Relaxed point defects in Al3BN4 (Pmn21)

Each is one defect in a periodic cell, named by the atoms that it adds and removes. Nearby atoms may have rearranged, and its site needn't be the most stable one. Unless it was free, the lattice is the bulk crystal's, which may come from another functional.

One B vacancy (Al48B15N64, net moment 3 μB), relaxed in r2SCAN:
127
Lattice="-5.9584 0 9.552 0 0 19.1039 11.9168 10.305 -9.552" pbc="T T T"
Al 7.437 6.845 -4.802
Al 8.938 9.517 -4.801
N 7.595 6.804 -2.914
N 8.938 9.653 -2.908
Al 5.958 5.937 -2.419
Al 7.456 8.616 -2.416
N 5.958 5.804 -0.52
N 7.294 8.662 -0.524
Al 1.488 1.64 0.002
Al 3.038 4.391 -0.009
Al 4.489 6.852 -0.027
Al 7.428 6.852 -0.027
B 5.958 9.421 0.016
Al 8.938 9.512 -0.021
N 5.958 9.39 1.607
N 1.643 1.625 1.878
N 2.996 4.508 1.88
N 4.322 6.801 1.864
N 7.595 6.801 1.864
N 8.938 9.652 1.874
Al 0 0.779 2.382
Al 1.53 3.442 2.357
Al 5.958 5.936 2.363
B 2.984 6.037 2.409
Al 4.461 8.613 2.365
Al 7.456 8.613 2.365
N 2.979 6.073 3.99
N 0 0.647 4.272
N 1.344 3.501 4.255
N 5.958 5.799 4.263
N 4.622 8.661 4.251
N 7.295 8.661 4.251
Al 2.976 4.373 4.74
Al 4.475 6.847 4.746
Al 7.442 6.847 4.746
Al -1.483 1.69 4.757
Al 1.483 1.69 4.757
B 0 4.272 4.784
B 5.958 9.424 4.797
Al 8.938 9.517 4.751
N 0 4.236 6.375
N 5.958 9.387 6.385
N -1.643 1.646 6.645
N 1.643 1.646 6.645
N 2.969 4.517 6.627
N 4.305 6.803 6.625
N 7.612 6.803 6.625
N 8.937 9.653 6.644
Al 0 0.783 7.141
Al -1.5 3.464 7.135
Al 1.5 3.464 7.135
Al 5.958 5.946 7.11
Al 4.459 8.611 7.14
Al 7.458 8.611 7.14
B -2.98 0.875 7.176
B 2.973 6.038 7.169
N -2.972 0.895 8.764
N 2.965 6.077 8.765
N 0 0.652 9.038
N -1.315 3.51 9.025
N 1.315 3.51 9.025
N 5.958 6.036 8.96
N 4.613 8.676 9.028
N 7.304 8.676 9.028
Al -1.483 1.696 9.522
Al 1.483 1.696 9.522
Al 2.92 4.391 9.543
Al 4.443 6.866 9.541
Al 7.474 6.866 9.541
Al 8.937 9.512 9.531
B 0 4.267 9.561
B 5.958 9.429 9.568
N 0 4.238 11.159
N 5.958 9.387 11.156
N -1.644 1.646 11.415
N 1.644 1.646 11.415
N 2.962 4.508 11.432
N 4.307 6.804 11.421
N 7.61 6.804 11.421
N 8.937 9.652 11.425
Al 0 0.784 11.905
Al -1.49 3.458 11.922
Al 1.49 3.458 11.922
Al 5.958 5.952 11.901
Al 4.46 8.615 11.92
Al 7.457 8.615 11.92
B -2.98 0.872 11.96
B 2.975 6.037 11.961
N -2.979 0.91 13.546
N 2.979 6.073 13.542
N 0 0.645 13.801
N -1.336 3.504 13.811
N 1.336 3.504 13.811
N 5.958 5.804 13.811
N 4.622 8.659 13.805
N 7.295 8.659 13.805
Al -1.479 1.684 14.297
Al 1.479 1.684 14.297
B 0 4.269 14.345
Al 2.983 4.373 14.292
Al 4.48 6.845 14.302
B 5.958 9.425 14.342
N 0 4.234 15.944
N 5.958 9.393 15.932
N -1.642 1.636 16.179
N 1.642 1.636 16.179
N 2.99 4.517 16.179
N 4.322 6.804 16.19
Al 0 0.789 16.687
B -2.978 0.875 16.728
Al -1.517 3.46 16.66
Al 1.517 3.46 16.66
B 2.985 6.038 16.721
Al 4.461 8.616 16.688
N -2.986 0.895 18.316
N 2.993 6.077 18.317
N -1.601 3.376 18.516
N 1.601 3.376 18.516
N 0 0.64 18.586
N 4.623 8.662 18.58
Al -1.488 1.64 19.106
N 0 4.218 20.879
N -1.643 1.625 20.982
B -2.978 0.872 21.512
Al -1.53 3.442 21.461
N -2.98 0.91 23.098
N -1.344 3.501 23.359
